Relaxed point defects in MgAl2O4 (Fd-3m)

Each is one defect in a periodic cell, named by the atoms that it adds and removes. Nearby atoms may have rearranged, and its site needn't be the most stable one. Unless it was free, the lattice is the bulk crystal's, which may come from another functional.

One interstitial O atom (Al24Mg12O49), loosely relaxed in r2SCAN:
85
Lattice="-8.0846 -4.0423 4.0423 -4.0423 4.0423 8.0846 -4.0423 8.0846 -4.0423" pbc="T T T"
Al -4.052 6.051 -2.036
O -5.957 6.157 -1.923
Al -2.014 1.978 -0.067
O -9.991 3.934 -0.095
O -4.154 6.158 -0.123
O -5.942 7.946 -0.127
Al -8.084 4.038 0.009
Al -6.062 6.048 -0.006
O -3.925 1.905 0.052
O -6.172 4.139 0.112
O -7.973 5.95 0.131
Mg -7.066 1.011 1.024
Mg -11.134 5.057 0.997
Mg -6.975 8.969 1.133
O -2.066 1.886 1.793
O -3.9 0.119 1.853
O -10.229 1.9 1.902
Al -3.973 2.035 1.923
O -7.951 4.125 1.936
O -6.169 5.933 1.934
Al -2.006 -0.017 1.977
Al -6.037 4.022 2.015
Al -8.093 6.036 2.049
Al -10.157 8.04 2.046
O -8.209 -0.105 2.128
O -5.9 2.112 2.15
O -12.234 3.913 2.115
O -4.145 3.961 2.097
O -10.012 6.131 2.155
O -8.206 7.912 2.195
Mg -9.133 3.031 3.019
Mg -5.05 7.07 3.041
Mg -5.017 -0.917 3.078
O -3.502 2.325 3.784
O -8.219 -1.946 3.898
O -10.026 -0.136 3.901
O -5.867 3.83 3.964
Al -12.135 4.028 4.033
Al -3.985 4.134 4.026
O -8.203 6.122 3.963
O -10.02 7.943 3.951
Al -8.159 -0.052 4.067
Al -6.209 1.951 4.052
Al -10.122 6.039 4.053
Al -8.102 8.054 4.056
O -6.181 8.189 4.14
O -7.985 9.98 4.138
O -6.325 -0.004 4.197
O -4.516 1.298 4.152
O -8.046 1.889 4.151
O -10.237 4.133 4.157
O -12.038 5.937 4.16
Mg -11.099 1.02 5.026
Mg -7.051 4.996 5.039
Mg -11.134 9.091 5.046
O -3.907 4.148 5.933
O -7.981 8.183 5.941
O -8.055 0.083 5.985
O -6.255 1.868 5.978
O -12.038 4.146 5.955
O -10.232 5.939 5.957
Al -6.069 8.073 6.041
Al -8.133 1.987 6.089
Al -10.119 4.036 6.063
Al -12.129 6.06 6.074
O -5.945 6.157 6.127
Al -14.128 8.108 6.075
O -10.022 2.138 6.186
O -8.208 3.912 6.152
O -14.027 6.181 6.199
O -12.228 7.973 6.188
Mg -5.05 2.992 7.02
Mg -9.106 7.071 7.05
Mg -9.162 -1.057 7.099
O -8.2 2.142 7.981
O -9.993 3.95 7.972
O -12.232 6.17 7.992
Al -10.081 2.061 8.113
Al -8.071 4.032 8.052
O -6.168 4.117 8.129
Al -14.153 6.065 8.09
O -10.158 0.194 8.206
O -12.003 1.943 8.203
O -10.197 1.951 10.027
Al -12.105 2.034 10.11

One interstitial O atom (Al24Mg12O49, charge +2), loosely relaxed in r2SCAN:
85
Lattice="-8.0846 -4.0423 4.0423 -4.0423 4.0423 8.0846 -4.0423 8.0846 -4.0423" pbc="T T T"
Al -4.042 6.038 -2.013
Al -6.056 8.076 -1.994
O -5.948 6.154 -1.898
O -9.97 3.9 -0.124
O -4.129 6.165 -0.106
O -5.936 7.957 -0.085
Al -2.032 2.04 0.015
Al -8.057 4.019 0.005
Al -6.025 6.051 -0.002
O -3.908 1.903 0.138
O -6.141 4.154 0.126
O -7.956 5.931 0.15
Mg -11.331 4.842 0.806
Mg -7.05 1.021 1.026
Mg -7.078 9.065 1.023
O -10.677 6.438 1.8
O -3.905 0.107 1.941
O -10.224 1.901 1.895
O -2.087 1.909 1.93
O -7.886 4.101 1.919
O -6.1 5.948 1.927
Al -5.982 4.028 2.023
Al -7.913 6.028 2.039
O -8.201 -0.094 2.111
Al -3.995 2.014 2.05
O -5.914 2.13 2.135
O -4.102 3.921 2.144
O -8.269 7.882 2.098
O -12.245 3.897 2.16
O -9.774 5.482 2.155
Mg -9.108 3.038 3.006
Mg -5.035 -1.015 3.057
Mg -5.001 7.068 3.063
O -8.222 -1.873 3.882
O -10.007 -0.098 3.917
O -5.914 3.947 3.932
O -8.202 6.151 3.949
O -10.018 7.902 3.887
Al -8.11 0.054 4.014
Al -6.056 2.064 4.021
O -4.135 2.127 3.954
Al -8.087 8.072 4.038
O -6.19 0.153 4.134
O -7.971 1.953 4.14
Al -12.117 4.03 4.066
Al -4 4.033 4.053
O -6.191 8.171 4.127
O -7.992 9.981 4.129
O -10.193 4.144 4.208
O -11.959 5.945 4.181
Al -10.074 6.044 4.251
Mg -11.093 1.019 5.069
Mg -7.049 5.028 5.066
Mg -11.105 9.079 5.057
O -8.019 0.201 5.935
O -6.176 1.964 5.942
O -7.984 8.177 5.932
O -11.992 4.147 5.978
O -3.901 4.162 5.976
Al -6.09 0.155 6.052
Al -8.105 2.077 6.059
O -10.197 5.947 6.051
Al -12.134 6.046 6.093
Al -14.117 8.074 6.057
Al -6.066 8.084 6.057
O -9.992 2.151 6.192
Al -10.099 4.034 6.152
O -8.19 3.955 6.201
O -14.031 6.148 6.175
O -5.943 6.179 6.161
O -12.211 7.954 6.187
Mg -9.04 -1.015 7.081
Mg -5.057 3.044 7.06
Mg -9.049 7.079 7.124
O -8.162 2.136 7.982
O -9.971 3.924 8.021
O -12.235 6.155 7.987
Al -10.065 2.013 8.116
Al -8.059 4.039 8.12
Al -14.144 6.033 8.077
O -10.177 0.101 8.209
O -11.975 1.899 8.204
O -6.135 4.165 8.213
O -10.191 1.907 10.018
Al -12.106 2.04 10.075

One interstitial O atom (Al24Mg12O49, charge +1, atomic moments summing to 0.9 μB), loosely relaxed in r2SCAN:
85
Lattice="-8.0846 -4.0423 4.0423 -4.0423 4.0423 8.0846 -4.0423 8.0846 -4.0423" pbc="T T T"
Al -4.056 6.052 -2.042
O -5.967 6.156 -1.921
Al -2.01 1.988 -0.07
O -9.989 3.933 -0.1
O -4.158 6.153 -0.126
O -5.946 7.934 -0.13
O -3.934 1.901 0.019
Al -8.081 4.028 0.008
Al -6.059 6.032 -0.009
O -6.161 4.123 0.124
O -7.969 5.938 0.131
Mg -7.07 1.003 1.019
Mg -11.131 5.039 1.003
Mg -6.873 8.872 1.221
O -2.133 1.908 1.836
Al -4.019 2.038 1.822
O -3.934 0.142 1.889
O -10.233 1.898 1.9
O -7.946 4.113 1.94
O -6.159 5.932 1.935
Al -2.022 -0.021 1.995
Al -6.046 4.028 2.021
Al -8.094 6.02 2.043
Al -10.154 8.036 2.037
O -8.208 -0.109 2.129
O -12.252 3.918 2.115
O -4.134 3.919 2.114
O -10.011 6.137 2.139
O -5.885 2.093 2.173
O -8.215 7.911 2.18
Mg -9.145 3.032 3.013
Mg -5.045 7.075 3.044
Mg -5.039 -0.99 3.057
O -8.214 -1.942 3.915
O -10.024 -0.14 3.908
O -3.482 2.316 3.918
O -8.208 6.131 3.946
O -10.021 7.942 3.936
Al -6.245 1.977 4.048
O -5.867 3.836 3.964
Al -12.13 4.026 4.027
Al -4.002 4.184 4.025
Al -10.126 6.036 4.043
Al -8.147 -0.045 4.051
O -8.05 1.895 4.146
Al -8.106 8.06 4.056
O -6.184 8.191 4.128
O -7.989 9.985 4.133
O -6.28 0.041 4.161
O -10.24 4.132 4.152
O -12.042 5.937 4.152
O -4.441 1.427 4.259
Mg -11.103 1.017 5.025
Mg -7.065 5.013 5.036
Mg -11.125 9.08 5.044
O -12.046 4.146 5.949
O -3.917 4.148 5.922
O -10.233 5.932 5.946
O -7.983 8.183 5.936
O -8.028 0.088 5.964
O -6.227 1.876 5.956
Al -6.074 8.075 6.038
Al -8.136 1.992 6.08
O -8.201 3.904 6.146
Al -10.121 4.033 6.054
Al -12.121 6.061 6.07
O -5.943 6.156 6.129
Al -14.129 8.1 6.074
O -10.021 2.131 6.185
O -14.021 6.185 6.201
O -12.229 7.973 6.186
Mg -5.056 3.013 7.042
Mg -9.12 7.077 7.021
Mg -9.133 -1.038 7.088
O -8.192 2.135 7.977
O -9.987 3.947 7.97
Al -8.077 4.021 8.041
O -12.229 6.168 7.989
Al -10.079 2.061 8.105
Al -14.153 6.067 8.097
O -10.178 0.183 8.194
O -12.003 1.953 8.199
O -6.182 4.132 8.16
O -10.21 1.932 10.012
Al -12.112 2.036 10.114

One Mg vacancy (Al24Mg11O48, atomic moments summing to 1.7 μB), loosely relaxed in r2SCAN:
83
Lattice="-8.0846 -4.0423 4.0423 -4.0423 4.0423 8.0846 -4.0423 8.0846 -4.0423" pbc="T T T"
Al -4.031 6.046 -2.033
O -5.949 6.172 -1.913
O -9.95 3.887 -0.16
O -4.146 6.177 -0.113
O -5.947 7.978 -0.11
Al -2.035 2.002 0.007
Al -8.068 4.058 0.012
Al -6.057 6.066 -0.001
O -3.945 1.901 0.113
O -6.16 4.156 0.106
O -7.958 5.957 0.107
Mg -7.072 1.009 1.017
Mg -7.079 9.101 1.004
O -3.957 0.094 1.922
O -10.215 1.895 1.912
O -2.151 1.902 1.911
O -7.96 4.155 1.909
O -6.165 5.956 1.906
Al -2.046 0.006 2.011
Al -4.054 2.013 2.022
Al -6.056 4.043 2.019
Al -8.082 6.056 2.013
O -8.195 -0.117 2.127
O -5.957 2.134 2.127
O -4.151 3.931 2.121
O -8.19 7.976 2.129
O -12.285 3.889 2.175
O -9.951 6.212 2.175
Mg -9.121 3.062 3.005
Mg -5.051 7.068 3.033
Mg -5.091 -1.041 3.06
O -8.246 -1.879 3.88
O -9.999 -0.117 3.931
O -4.155 2.13 3.927
O -5.95 3.936 3.926
O -8.188 6.171 3.939
O -9.998 7.976 3.937
Al -8.077 0.011 4.049
Al -6.068 2.032 4.042
Al -4.037 4.034 4.028
Al -10.114 6.056 4.045
Al -8.086 8.074 4.041
O -7.984 1.932 4.143
Al -12.115 4.058 4.058
O -6.178 0.129 4.151
O -10.218 4.155 4.167
O -12.02 5.958 4.169
O -6.172 8.18 4.153
O -7.975 9.98 4.152
Mg -11.122 9.102 5.048
Mg -11.109 1.009 5.055
Mg -7.076 5.036 5.051
O -7.975 0.129 5.948
O -3.929 4.143 5.933
O -6.169 1.929 5.958
O -12.021 4.156 5.966
O -10.221 5.956 5.962
O -7.973 8.181 5.954
Al -6.073 0.008 6.054
Al -8.084 2.032 6.059
Al -10.107 4.043 6.07
Al -12.127 6.066 6.07
Al -6.063 8.071 6.064
O -9.999 2.134 6.169
O -8.201 3.936 6.177
O -14.04 6.172 6.177
O -5.96 6.163 6.167
O -12.236 7.978 6.179
Mg -9.066 -1.04 7.036
Mg -5.03 3.056 7.096
Mg -9.094 7.068 7.075
O -8.2 2.13 7.971
O -10.005 3.931 7.975
O -12.239 6.177 7.981
Al -10.104 2.013 8.072
Al -8.098 4.035 8.09
Al -14.159 6.045 8.095
O -10.205 0.095 8.169
O -12.013 1.901 8.182
O -6.193 4.143 8.197
O -10.216 1.902 9.976
Al -10.116 0.006 10.08
Al -12.119 2.002 10.092

One Mg vacancy (Al24Mg11O48, charge +2), loosely relaxed in r2SCAN:
83
Lattice="-8.0846 -4.0423 4.0423 -4.0423 4.0423 8.0846 -4.0423 8.0846 -4.0423" pbc="T T T"
Al -4.031 6.035 -2.008
O -5.94 6.16 -1.899
O -10.105 4.005 -0.053
O -4.108 6.178 -0.102
O -5.91 7.988 -0.099
Al -2.008 2.003 0.029
Al -6.004 6.083 -0.009
O -3.907 1.918 0.146
Al -8.043 4.098 0.053
O -6.163 4.184 0.139
O -7.969 5.99 0.17
O -11.268 4.713 0.636
Mg -7.074 1.042 1.027
Mg -7.076 9.101 1.004
O -3.92 0.111 1.948
O -10.219 1.879 1.914
O -2.1 1.909 1.931
O -7.98 4.222 1.937
O -6.071 5.98 1.916
Al -10.084 -0.028 2.043
Al -2.013 0.013 2.024
Al -4.011 2.02 2.044
Al -6.002 4.045 2.028
Al -7.854 6.08 2.033
O -8.17 -0.108 2.145
O -5.945 2.158 2.134
O -4.117 3.935 2.127
O -8.277 7.904 2.105
O -12.214 3.885 2.164
Mg -9.122 3.066 3.026
Mg -5.067 -0.998 3.061
Mg -4.977 7.086 3.058
O -8.134 -1.906 3.897
O -4.146 2.152 3.945
O -5.936 3.985 3.914
O -8.286 6.146 3.862
O -10.041 7.905 3.866
O -9.938 -0.135 3.958
Al -6.052 2.096 4.028
Al -4.013 4.058 4.028
Al -8.038 0.046 4.056
Al -12.091 4.068 4.07
Al -8.095 8.067 4.058
O -6.195 8.144 4.141
O -7.991 9.947 4.148
O -6.143 0.158 4.204
O -7.961 1.957 4.158
O -10.198 4.222 4.184
O -11.978 5.994 4.191
Al -10.117 6.08 4.296
Mg -11.069 1.008 5.067
Mg -7.068 5.061 5.059
Mg -11.141 9.1 5.07
O -3.903 4.169 5.928
O -7.98 8.153 5.948
O -7.909 0.148 5.964
O -6.15 2.056 5.97
O -12.003 4.2 5.986
Al -6.056 0.27 6.072
Al -8.089 2.099 6.066
Al -10.104 4.054 6.132
O -10.234 6.002 6.086
Al -12.164 6.088 6.129
O -9.982 2.163 6.177
O -8.208 3.989 6.194
O -14.064 6.196 6.218
O -5.929 6.167 6.186
O -12.284 8.008 6.252
Mg -9.041 -1.011 7.044
Mg -4.98 3.135 7.136
Mg -9.055 7.097 7.165
O -8.173 2.152 7.972
O -9.992 3.947 8.011
O -12.311 6.244 8.042
Al -10.074 2.033 8.092
Al -8.074 4.06 8.118
Al -14.184 5.994 8.109
O -10.173 0.111 8.169
O -11.973 1.917 8.191
O -6.169 4.163 8.223
Al -10.121 0.022 10.037
O -10.185 1.912 9.995
Al -12.092 2.027 10.076

One Mg vacancy (Al24Mg11O48, charge +4), loosely relaxed in r2SCAN:
83
Lattice="-8.0846 -4.0423 4.0423 -4.0423 4.0423 8.0846 -4.0423 8.0846 -4.0423" pbc="T T T"
Al -4.005 5.928 -2.052
O -5.866 6.239 -1.942
O -4.063 6.281 -0.194
O -5.844 8.036 -0.174
Al -2.049 1.99 0.033
Al -7.928 4.103 0.04
Al -5.976 6.113 -0.034
O -6.096 4.214 0.105
O -7.931 5.995 0.132
O -3.917 1.897 0.15
O -10.317 3.985 0.192
Mg -7.076 1.038 1.047
Mg -7.065 9.117 0.995
O -11.084 4.744 1.051
O -11.95 3.985 1.823
O -3.976 0.108 1.944
O -10.21 1.843 1.917
O -2.113 1.884 1.925
O -7.959 4.235 1.906
O -6.046 6.009 1.878
Al -2.16 0.023 2.01
Al -4.045 2.034 2.041
Al -5.983 4.06 2.024
Al -7.836 6.091 2.01
O -5.954 2.176 2.129
O -4.115 3.945 2.112
O -8.265 7.905 2.087
O -8.169 -0.14 2.166
Mg -9.105 3.073 3.023
Mg -5.098 -1.01 3.069
Mg -4.971 7.06 3.082
O -8.282 6.13 3.844
O -8.216 -1.903 3.914
O -4.153 2.152 3.937
O -5.93 3.991 3.906
O -10.042 7.905 3.862
O -9.962 -0.139 3.958
Al -6.064 2.097 4.026
Al -4.021 4.05 4.013
Al -8.1 8.028 4.029
Al -8.053 0.07 4.075
O -7.986 9.904 4.139
O -6.165 0.147 4.201
O -7.974 1.96 4.154
Al -12.088 4.103 4.2
O -10.223 4.234 4.169
O -11.996 5.995 4.199
O -6.185 8.113 4.151
Al -10.116 6.091 4.29
Mg -11.082 1.038 5.05
Mg -7.076 5.04 5.051
Mg -11.13 9.12 5.063
O -7.976 8.113 5.942
O -7.926 0.147 5.962
O -6.168 2.044 5.96
O -3.889 4.147 5.955
O -12.02 4.216 6.031
Al -6.064 0.263 6.063
Al -8.103 2.098 6.064
Al -10.101 4.06 6.145
O -10.252 6.008 6.079
Al -6.037 8.012 6.09
O -10 2.176 6.172
O -8.221 3.992 6.197
Al -12.163 6.115 6.155
O -5.93 6.136 6.198
O -14.072 6.235 6.26
O -12.301 8.039 6.284
Mg -9.057 -1.01 7.03
Mg -5.01 3.089 7.116
Mg -9.046 7.059 7.153
O -8.189 2.152 7.975
O -10.014 3.946 8.014
O -10.183 0.108 8.149
Al -10.086 2.037 8.081
Al -8.112 4.051 8.107
Al -14.179 5.925 8.121
O -12.322 6.281 8.068
O -11.975 1.896 8.212
O -6.172 4.147 8.235
Al -10.114 0.02 9.962
O -10.201 1.882 10.012
Al -12.093 1.99 10.08

One Mg vacancy (Al24Mg11O48, charge +1, atomic moments summing to 0.9 μB), loosely relaxed in r2SCAN:
83
Lattice="-8.0846 -4.0423 4.0423 -4.0423 4.0423 8.0846 -4.0423 8.0846 -4.0423" pbc="T T T"
Al -2.03 4.03 -2.009
Al -4.048 6.093 -2.015
Al -6.033 8.106 -2.002
O -5.964 6.147 -1.898
O -9.918 3.945 -0.085
O -4.134 6.154 -0.083
O -5.961 7.971 -0.055
Al -1.981 2.036 0.033
Al -7.996 4.052 0.027
Al -6.012 6.078 -0.01
O -6.14 4.164 0.142
O -3.912 1.924 0.153
O -7.955 5.955 0.159
O -10.747 4.777 0.738
Mg -7.057 1.036 1.03
Mg -7.093 9.101 1.024
O -10.234 1.897 1.884
O -2.126 1.926 1.948
O -7.956 4.187 1.93
O -6.081 5.964 1.932
O -3.924 0.113 1.959
Al -6.002 4.041 2.041
Al -7.87 6.053 2.015
O -8.207 -0.065 2.105
Al -4.012 2.021 2.054
O -5.941 2.156 2.145
O -8.303 7.885 2.088
O -12.273 3.89 2.214
O -4.124 3.938 2.157
Mg -9.14 3.062 3.01
Mg -5.062 -1.005 3.085
Mg -4.98 7.079 3.066
O -8.306 6.134 3.84
O -10.054 7.894 3.844
O -8.223 -1.809 3.899
O -10.018 -0.071 3.929
O -5.943 3.98 3.935
Al -8.092 0.022 4.035
Al -6.068 2.089 4.033
O -4.157 2.157 3.966
Al -12.122 4.045 4.04
Al -8.11 8.078 4.041
Al -4.019 4.065 4.056
O -6.215 8.147 4.112
O -7.993 9.967 4.121
O -6.163 0.164 4.194
O -7.977 1.959 4.157
O -10.205 4.205 4.183
O -11.984 5.981 4.188
Al -10.128 6.062 4.279
Mg -11.099 1.018 5.085
Mg -7.089 5.067 5.052
Mg -11.132 9.099 5.052
O -8.006 8.175 5.916
O -7.935 0.164 5.965
O -6.16 2.051 5.975
O -12.005 4.183 5.976
O -3.887 4.176 5.959
Al -6.083 0.26 6.053
Al -8.103 2.094 6.065
Al -10.109 4.047 6.124
O -10.218 5.988 6.071
Al -12.153 6.069 6.111
O -9.994 2.16 6.19
O -8.212 3.983 6.193
O -14.055 6.197 6.208
O -5.972 6.185 6.161
O -12.242 7.981 6.213
Mg -9.041 -1.019 7.041
Mg -4.999 3.152 7.139
Mg -9.036 7.099 7.144
O -8.179 2.156 7.975
O -9.987 3.946 8.01
O -12.268 6.192 8.009
Al -10.083 2.039 8.108
Al -8.069 4.069 8.126
Al -14.169 5.985 8.095
O -10.172 0.114 8.178
O -11.978 1.919 8.22
O -6.18 4.176 8.229
Al -10.097 0.027 10.04
O -10.178 1.916 10.01
Al -12.108 2.049 10.146

One Mg vacancy (Al24Mg11O48, charge +3, atomic moments summing to 0.9 μB), loosely relaxed in r2SCAN:
83
Lattice="-8.0846 -4.0423 4.0423 -4.0423 4.0423 8.0846 -4.0423 8.0846 -4.0423" pbc="T T T"
Al -4.027 6.01 -2.006
O -5.933 6.157 -1.896
O -10.218 4.16 -0.088
O -4.106 6.186 -0.109
O -5.919 7.988 -0.095
Al -2.092 1.969 0.043
Al -8.025 4.113 0.043
Al -6.011 6.085 -0.004
O -3.935 1.904 0.142
O -6.166 4.185 0.135
O -7.969 5.998 0.161
O -11.011 5.144 0.672
Mg -7.092 1.032 1.032
Mg -7.078 9.109 1.014
O -3.938 0.106 1.935
O -10.209 1.862 1.933
O -2.105 1.896 1.918
O -8.002 4.233 1.922
O -6.077 5.973 1.911
Al -2.046 0.002 2.025
Al -4.036 2.009 2.045
Al -6.009 4.045 2.022
Al -7.859 6.084 2.032
Al -10.072 -0.055 2.065
O -5.962 2.154 2.133
O -4.121 3.921 2.107
O -8.272 7.908 2.115
O -8.142 -0.169 2.198
O -12.264 3.872 2.185
Mg -5.071 -1.002 3.049
Mg -9.128 3.091 3.027
Mg -4.983 7.077 3.037
O -7.92 -2.144 3.95
O -4.148 2.144 3.937
O -5.936 3.987 3.905
O -8.285 6.142 3.872
O -10.042 7.909 3.87
O -9.878 -0.205 3.994
Al -6.048 2.103 4.026
Al -4.014 4.046 3.999
Al -8.02 0.116 4.065
Al -12.105 4.084 4.091
Al -8.098 8.049 4.071
O -6.145 0.154 4.2
O -7.966 1.975 4.152
O -10.215 4.235 4.179
O -11.997 6.007 4.195
O -6.179 8.113 4.169
O -7.987 9.939 4.161
Al -10.126 6.088 4.303
Mg -11.059 0.992 5.054
Mg -7.053 5.063 5.068
Mg -11.147 9.101 5.069
O -7.905 0.133 5.949
O -3.909 4.155 5.899
O -6.158 2.05 5.959
O -12.019 4.215 5.997
O -7.956 8.122 5.97
Al -6.051 0.266 6.074
Al -8.089 2.112 6.062
Al -10.114 4.06 6.124
O -10.254 6.008 6.091
Al -12.174 6.1 6.136
O -9.981 2.163 6.155
O -8.213 3.997 6.192
O -5.867 6.126 6.248
O -14.086 6.224 6.259
O -12.299 8.016 6.258
Mg -9.05 -1.011 7.032
Mg -4.988 3.111 7.114
Mg -9.077 7.09 7.164
O -8.177 2.145 7.958
O -10.012 3.942 8.001
O -10.179 0.107 8.149
Al -10.074 2.029 8.059
Al -8.099 4.042 8.114
Al -14.191 5.945 8.129
O -12.347 6.272 8.066
O -11.978 1.909 8.164
O -6.171 4.149 8.218
Al -10.125 0.035 10.008
O -10.182 1.916 9.956
Al -12.065 1.992 10.014
